Relaxed structures from a DFT study of SiBr2Cl2 adsorbed on Si-terminated TiSi(210) (axes b < c < a)

They can include metastable forms and reference structures, such as a clean host or a free molecule. Learned potentials proposed many of the starting structures, and made any amorphous part.

A slab (Br2Cl2Si33Ti32), relaxed in rev-vdW-DF2 with the first 36 atoms held:
69
Lattice="10.9641 0 0 -4.5495 8.8918 0 0 0 27.5" pbc="T T F"
Si -0.157 1.901 6
Si 4.657 3.206 6
Si -2.432 6.347 6
Si 2.382 7.652 6
Ti 2.087 3.151 6.142
Ti 6.984 4.295 6.142
Ti -0.188 7.597 6.142
Ti 4.709 8.741 6.142
Ti 1.447 0.019 6.636
Ti 6.344 1.162 6.636
Ti -0.828 4.465 6.636
Ti 4.069 5.608 6.636
Si 3.774 1.107 6.778
Si 8.588 2.413 6.778
Si 1.499 5.553 6.778
Si 6.313 6.859 6.778
Si 8.401 0.67 8.426
Si 2.251 1.975 8.426
Si 6.126 5.116 8.426
Si -0.024 6.421 8.426
Ti -0.319 1.92 8.568
Ti 4.578 3.064 8.568
Ti -2.594 6.366 8.568
Ti 2.303 7.51 8.568
Ti 7.73 3.234 9.062
Ti 1.663 4.377 9.062
Ti 5.455 7.68 9.062
Ti -0.612 8.823 9.062
Si 6.182 1.181 9.204
Si -0.907 4.322 9.204
Si 3.907 5.627 9.204
Si -3.182 8.768 9.204
Si -0.155 0.744 10.852
Si 3.72 3.885 10.852
Si -2.43 5.19 10.852
Si 1.445 8.331 10.852
Ti 8.229 0.699 11.033
Ti 2.173 1.82 11.038
Ti 5.955 5.143 11.044
Ti -0.101 6.267 11.037
Ti 5.323 1.999 11.506
Ti -0.748 3.139 11.499
Ti 3.042 6.446 11.511
Ti -3.026 7.586 11.507
Si 1.52 4.344 11.623
Si 5.344 7.587 11.629
Si -0.756 8.789 11.623
Si 7.622 3.133 11.651
Ti 1.308 8.36 13.35
Ti -0.212 0.632 13.36
Ti 3.587 3.925 13.353
Ti -2.493 5.084 13.35
Si 1.31 2.728 13.524
Si 6.173 3.923 13.524
Si -0.967 7.168 13.526
Si 3.897 8.371 13.505
Ti 2.927 0.819 13.763
Ti 0.669 5.276 13.763
Ti 5.588 6.352 13.77
Ti 7.868 1.913 13.859
Si -0.928 3.207 14.149
Si 5.202 1.841 14.159
Si 2.962 6.292 14.191
Si -3.209 7.62 14.181
Br 7.502 1.612 16.601
Cl -0.114 0.622 17.044
Si 9.393 1.8 17.852
Br -0.916 3.902 17.954
Cl 8.923 1.122 19.721

A slab (Br2Cl2Si33Ti32), relaxed in rev-vdW-DF2 with the first 36 atoms held:
69
Lattice="10.9641 0 0 -4.5495 8.8918 0 0 0 27.5" pbc="T T F"
Si -0.157 1.901 6
Si 4.657 3.206 6
Si -2.432 6.347 6
Si 2.382 7.652 6
Ti 2.087 3.151 6.142
Ti 6.984 4.295 6.142
Ti -0.188 7.597 6.142
Ti 4.709 8.741 6.142
Ti 1.447 0.019 6.636
Ti 6.344 1.162 6.636
Ti -0.828 4.465 6.636
Ti 4.069 5.608 6.636
Si 3.774 1.107 6.778
Si 8.588 2.413 6.778
Si 1.499 5.553 6.778
Si 6.313 6.859 6.778
Si 8.401 0.67 8.426
Si 2.251 1.975 8.426
Si 6.126 5.116 8.426
Si -0.024 6.421 8.426
Ti -0.319 1.92 8.568
Ti 4.578 3.064 8.568
Ti -2.594 6.366 8.568
Ti 2.303 7.51 8.568
Ti 7.73 3.234 9.062
Ti 1.663 4.377 9.062
Ti 5.455 7.68 9.062
Ti -0.612 8.823 9.062
Si 6.182 1.181 9.204
Si -0.907 4.322 9.204
Si 3.907 5.627 9.204
Si -3.182 8.768 9.204
Si -0.155 0.744 10.852
Si 3.72 3.885 10.852
Si -2.43 5.19 10.852
Si 1.445 8.331 10.852
Ti 8.23 0.697 11.043
Ti 2.174 1.82 11.036
Ti 5.954 5.145 11.033
Ti -0.102 6.266 11.038
Ti 5.317 2.001 11.511
Ti -0.751 3.139 11.505
Ti 3.047 6.445 11.505
Ti -3.023 7.586 11.498
Si 7.618 3.142 11.63
Si 1.518 4.343 11.622
Si -0.755 8.79 11.622
Si 5.347 7.578 11.65
Ti -0.218 0.637 13.348
Ti 3.583 3.914 13.349
Ti -2.487 5.076 13.371
Ti 1.311 8.372 13.353
Si 1.311 2.721 13.522
Si 6.17 3.926 13.506
Si -0.965 7.174 13.521
Si 3.897 8.368 13.521
Ti 2.944 0.829 13.763
Ti 7.861 1.904 13.769
Ti 0.652 5.264 13.762
Ti 5.589 6.361 13.86
Si -3.205 7.657 14.146
Si 5.236 1.847 14.191
Si -0.93 3.163 14.171
Si 2.925 6.288 14.158
Br 5.215 6.095 16.604
Br -2.283 4.994 16.909
Si 7.123 6.268 17.834
Cl -3.244 8.217 17.911
Cl 6.675 5.619 19.718

A slab (Br2Cl2Si33Ti32), relaxed in rev-vdW-DF2 with the first 36 atoms held:
69
Lattice="10.9641 0 0 -4.5495 8.8918 0 0 0 27.5" pbc="T T F"
Si -0.157 1.901 6
Si 4.657 3.206 6
Si -2.432 6.347 6
Si 2.382 7.652 6
Ti 2.087 3.151 6.142
Ti 6.984 4.295 6.142
Ti -0.188 7.597 6.142
Ti 4.709 8.741 6.142
Ti 1.447 0.019 6.636
Ti 6.344 1.162 6.636
Ti -0.828 4.465 6.636
Ti 4.069 5.608 6.636
Si 3.774 1.107 6.778
Si 8.588 2.413 6.778
Si 1.499 5.553 6.778
Si 6.313 6.859 6.778
Si 8.401 0.67 8.426
Si 2.251 1.975 8.426
Si 6.126 5.116 8.426
Si -0.024 6.421 8.426
Ti -0.319 1.92 8.568
Ti 4.578 3.064 8.568
Ti -2.594 6.366 8.568
Ti 2.303 7.51 8.568
Ti 7.73 3.234 9.062
Ti 1.663 4.377 9.062
Ti 5.455 7.68 9.062
Ti -0.612 8.823 9.062
Si 6.182 1.181 9.204
Si -0.907 4.322 9.204
Si 3.907 5.627 9.204
Si -3.182 8.768 9.204
Si -0.155 0.744 10.852
Si 3.72 3.885 10.852
Si -2.43 5.19 10.852
Si 1.445 8.331 10.852
Ti 8.228 0.7 11.034
Ti 2.173 1.82 11.037
Ti 5.955 5.143 11.044
Ti -0.101 6.267 11.037
Ti 5.322 1.999 11.505
Ti -0.748 3.14 11.498
Ti 3.042 6.447 11.511
Ti -3.026 7.586 11.507
Si 1.52 4.344 11.622
Si 5.343 7.588 11.629
Si -0.756 8.789 11.623
Si 7.622 3.133 11.652
Ti 1.308 8.36 13.349
Ti -0.213 0.633 13.361
Ti 3.588 3.925 13.352
Ti -2.493 5.085 13.35
Si 1.311 2.728 13.524
Si 6.174 3.921 13.528
Si -0.967 7.169 13.526
Si 3.896 8.372 13.506
Ti 2.929 0.821 13.762
Ti 0.669 5.277 13.761
Ti 5.589 6.352 13.77
Ti 7.868 1.913 13.859
Si -0.928 3.209 14.146
Si 5.205 1.84 14.158
Si 2.962 6.292 14.192
Si -3.209 7.62 14.181
Cl 7.585 1.621 16.526
Cl -0.205 0.599 16.983
Si 9.274 1.76 17.762
Br -1.057 3.862 17.923
Br 8.657 0.982 19.731

A slab (Br2Cl2Si33Ti32), relaxed in rev-vdW-DF2 with the first 36 atoms held:
69
Lattice="10.9641 0 0 -4.5495 8.8918 0 0 0 27.5" pbc="T T F"
Si -0.157 1.901 6
Si 4.657 3.206 6
Si -2.432 6.347 6
Si 2.382 7.652 6
Ti 2.087 3.151 6.142
Ti 6.984 4.295 6.142
Ti -0.188 7.597 6.142
Ti 4.709 8.741 6.142
Ti 1.447 0.019 6.636
Ti 6.344 1.162 6.636
Ti -0.828 4.465 6.636
Ti 4.069 5.608 6.636
Si 3.774 1.107 6.778
Si 8.588 2.413 6.778
Si 1.499 5.553 6.778
Si 6.313 6.859 6.778
Si 8.401 0.67 8.426
Si 2.251 1.975 8.426
Si 6.126 5.116 8.426
Si -0.024 6.421 8.426
Ti -0.319 1.92 8.568
Ti 4.578 3.064 8.568
Ti -2.594 6.366 8.568
Ti 2.303 7.51 8.568
Ti 7.73 3.234 9.062
Ti 1.663 4.377 9.062
Ti 5.455 7.68 9.062
Ti -0.612 8.823 9.062
Si 6.182 1.181 9.204
Si -0.907 4.322 9.204
Si 3.907 5.627 9.204
Si -3.182 8.768 9.204
Si -0.155 0.744 10.852
Si 3.72 3.885 10.852
Si -2.43 5.19 10.852
Si 1.445 8.331 10.852
Ti 8.228 0.699 11.033
Ti 2.173 1.82 11.038
Ti 5.955 5.143 11.044
Ti -0.101 6.267 11.037
Ti 5.323 1.999 11.506
Ti -0.748 3.139 11.498
Ti 3.042 6.447 11.511
Ti -3.026 7.586 11.508
Si 1.52 4.344 11.623
Si 5.343 7.587 11.629
Si -0.756 8.789 11.623
Si 7.623 3.133 11.651
Ti 1.308 8.36 13.35
Ti -0.212 0.633 13.359
Ti 3.587 3.926 13.353
Ti -2.493 5.085 13.35
Si 1.311 2.728 13.524
Si 6.173 3.923 13.523
Si -0.967 7.169 13.527
Si 3.897 8.372 13.505
Ti 2.928 0.82 13.763
Ti 0.669 5.277 13.763
Ti 5.588 6.353 13.771
Ti 7.869 1.914 13.859
Si -0.928 3.207 14.148
Si 5.202 1.842 14.159
Si 2.962 6.292 14.191
Si -3.209 7.621 14.182
Br 7.511 1.626 16.603
Cl -0.101 0.651 17.053
Si 9.403 1.833 17.851
Br -0.912 3.938 17.933
Cl 8.934 1.176 19.727

A slab (Br2Cl2Si33Ti32), relaxed in rev-vdW-DF2 with the first 36 atoms held:
69
Lattice="10.9641 0 0 -4.5495 8.8918 0 0 0 27.5" pbc="T T F"
Si -0.157 1.901 6
Si 4.657 3.206 6
Si -2.432 6.347 6
Si 2.382 7.652 6
Ti 2.087 3.151 6.142
Ti 6.984 4.295 6.142
Ti -0.188 7.597 6.142
Ti 4.709 8.741 6.142
Ti 1.447 0.019 6.636
Ti 6.344 1.162 6.636
Ti -0.828 4.465 6.636
Ti 4.069 5.608 6.636
Si 3.774 1.107 6.778
Si 8.588 2.413 6.778
Si 1.499 5.553 6.778
Si 6.313 6.859 6.778
Si 8.401 0.67 8.426
Si 2.251 1.975 8.426
Si 6.126 5.116 8.426
Si -0.024 6.421 8.426
Ti -0.319 1.92 8.568
Ti 4.578 3.064 8.568
Ti -2.594 6.366 8.568
Ti 2.303 7.51 8.568
Ti 7.73 3.234 9.062
Ti 1.663 4.377 9.062
Ti 5.455 7.68 9.062
Ti -0.612 8.823 9.062
Si 6.182 1.181 9.204
Si -0.907 4.322 9.204
Si 3.907 5.627 9.204
Si -3.182 8.768 9.204
Si -0.155 0.744 10.852
Si 3.72 3.885 10.852
Si -2.43 5.19 10.852
Si 1.445 8.331 10.852
Ti 8.231 0.695 11.045
Ti 2.173 1.822 11.037
Ti 5.954 5.146 11.035
Ti -0.102 6.267 11.037
Ti 5.317 2 11.504
Ti -0.751 3.14 11.509
Ti 3.048 6.447 11.51
Ti -3.023 7.587 11.502
Si 7.62 3.138 11.629
Si 1.518 4.344 11.623
Si -0.755 8.792 11.622
Si 5.348 7.579 11.657
Ti 3.581 3.912 13.347
Ti -0.218 0.64 13.354
Ti -2.487 5.079 13.35
Ti 1.314 8.371 13.352
Si 1.305 2.726 13.527
Si 6.17 3.922 13.491
Si -0.966 7.175 13.519
Si 3.902 8.371 13.536
Ti 2.938 0.83 13.763
Ti 7.864 1.914 13.782
Ti 0.656 5.27 13.763
Ti 5.596 6.344 13.862
Si 5.229 1.844 14.176
Si -0.935 3.186 14.186
Si 2.934 6.29 14.171
Si -3.205 7.652 14.159
Br 5.325 5.872 16.645
Cl -2.129 5.827 17.186
Cl 7.146 2.963 17.358
Si 7.082 4.966 17.758
Br 6.725 5.282 19.912
